Relaxed structures: C2/c SnNb2O6(100) on P42/mnm SnO2(101)

1 cell of SnNb2O6(100) on 1 of SnO2(101), with [010] along [010]; the film is strained by +3.3% and −2.5% in the plane and +0.1% along its normal. The learned potential PET-MAD placed the film on the substrate, for up to three pairs of terminations. DFT then relaxed up to 6 Å on each side of the interface, with the rest of the substrate held and the rest of the film rigid, and the same atoms of each slab alone.

The interface (12 Nb, 64 O and 20 Sn atoms), relaxed in r2SCAN+rVV10:
96
Lattice="4.7519 0 0 0 5.7317 0 0 0 57.6" pbc="T T F"
O 0.876 0.989 6.732
O 1.494 3.851 6.731
Sn 2.195 2.227 7.604
Sn 0.182 5.092 7.605
O 3.286 0.513 8.303
O 3.84 3.379 8.305
O 1.455 2.027 9.486
O 0.92 4.892 9.487
Sn 2.407 0.357 10.211
Sn 4.72 3.222 10.212
O 3.825 1.568 11.032
O 3.3 4.433 11.031
O 1.452 0.232 12.06
O 0.923 3.098 12.06
Sn 0 1.436 12.872
Sn 2.376 4.302 12.872
O 3.3 2.64 13.684
O 3.828 5.506 13.684
O 0.923 1.306 14.717
O 1.452 4.172 14.717
Sn 2.376 2.51 15.529
Sn 0 5.376 15.529
O 3.3 0.848 16.341
O 3.828 3.714 16.341
O 1.452 2.38 17.374
O 0.923 5.246 17.374
Sn 2.376 0.718 18.186
Sn 0 3.584 18.186
O 3.828 1.922 18.998
O 3.3 4.788 18.998
O 1.432 0.558 20.003
O 0.93 3.448 20.034
Sn 0.019 1.794 20.831
Sn 2.364 4.645 20.842
O 3.794 0.149 21.618
O 3.347 3.025 21.69
O 1.071 1.531 22.59
O 1.496 4.539 22.741
Sn 4.688 5.681 23.403
Sn 2.441 2.791 23.554
O 3.747 1.423 24.37
O 3.908 4.095 24.361
Sn 0.452 2.87 25.564
O 0.507 4.416 26.81
O 4.665 1.594 26.937
O 2.371 0.429 28.038
O 2.646 3.272 28.003
Nb 3.696 1.882 28.529
Nb 1.281 4.772 28.486
O 4.632 0.044 29.377
O 0.365 2.933 29.394
O 2.763 1.682 30.404
O 2.244 4.545 30.366
Nb 1.33 2.697 31.245
Nb 3.647 5.557 31.252
O 0.296 1.258 31.721
O 4.687 4.122 31.721
O 2.867 0.271 32.912
O 2.12 3.131 32.911
Sn 3.611 2.216 34.153
Sn 1.376 5.086 34.152
O 2.122 1.3 35.395
O 2.863 4.168 35.395
O 4.691 0.316 36.58
O 0.296 3.182 36.586
Nb 3.643 4.622 37.049
Nb 1.345 1.757 37.052
O 2.77 2.747 37.91
O 2.215 5.609 37.91
O 0.397 1.542 38.936
O 4.589 4.409 38.938
Nb 3.72 2.528 39.799
Nb 1.267 5.394 39.798
O 2.672 1.103 40.263
O 2.311 3.967 40.264
O 0.491 0.116 41.455
O 4.497 2.976 41.454
Sn 1.235 2.061 42.696
Sn 3.752 4.931 42.695
O 4.497 1.146 43.938
O 0.487 4.013 43.938
O 2.314 0.161 45.123
O 2.672 3.027 45.129
Nb 3.721 1.602 45.595
Nb 1.267 4.468 45.592
O 4.625 5.488 46.446
O 0.334 2.642 46.504
O 2.721 1.336 47.474
O 2.281 4.2 47.45
Nb 1.338 2.371 48.379
Nb 3.569 5.326 48.357
O 0.193 1.024 48.855
O 0.063 4.006 48.954
O 2.639 5.529 49.911
O 2.084 2.779 50.002
Sn 1.118 4.443 50.836

The strained slab of C2/c SnNb2O6(100) alone (12 Nb, 36 O and 6 Sn atoms), relaxed in r2SCAN+rVV10:
54
Lattice="4.7519 0 0 0 5.7317 0 0 0 38.4" pbc="T T F"
Sn 1.509 2.656 6.806
O 0.536 4.316 7.637
O 4.741 1.57 7.717
O 2.575 3.121 8.668
O 2.425 0.375 8.752
Nb 3.812 1.786 9.272
Nb 1.296 4.746 9.251
O 4.657 0.042 10.146
O 0.351 2.909 10.173
O 2.289 4.478 11.115
O 2.763 1.628 11.173
Nb 1.369 2.657 12.02
Nb 3.663 5.527 12.039
O 0.311 1.227 12.496
O 4.703 4.09 12.496
O 2.883 0.239 13.687
O 2.136 3.099 13.686
Sn 3.626 2.184 14.928
Sn 1.391 5.054 14.928
O 2.137 1.269 16.171
O 2.878 4.136 16.17
O 4.706 0.284 17.355
O 0.312 3.15 17.361
Nb 1.36 1.725 17.827
Nb 3.659 4.59 17.825
O 2.785 2.715 18.686
O 2.231 5.577 18.686
O 0.412 1.51 19.711
O 4.604 4.377 19.714
Nb 3.736 2.497 20.574
Nb 1.283 5.362 20.573
O 2.687 1.072 21.039
O 2.327 3.935 21.04
O 0.507 0.085 22.23
O 4.512 2.944 22.229
Sn 1.25 2.029 23.471
Sn 3.767 4.899 23.471
O 4.513 1.114 24.714
O 0.502 3.981 24.713
O 2.33 0.129 25.898
O 2.688 2.995 25.904
Nb 3.736 1.57 26.37
Nb 1.283 4.436 26.367
O 4.641 5.456 27.222
O 0.349 2.611 27.279
O 2.736 1.304 28.249
O 2.297 4.168 28.226
Nb 3.585 5.295 29.133
Nb 1.354 2.34 29.154
O 0.209 0.992 29.63
O 0.078 3.974 29.729
O 2.654 5.497 30.686
O 2.099 2.747 30.778
Sn 1.134 4.411 31.611
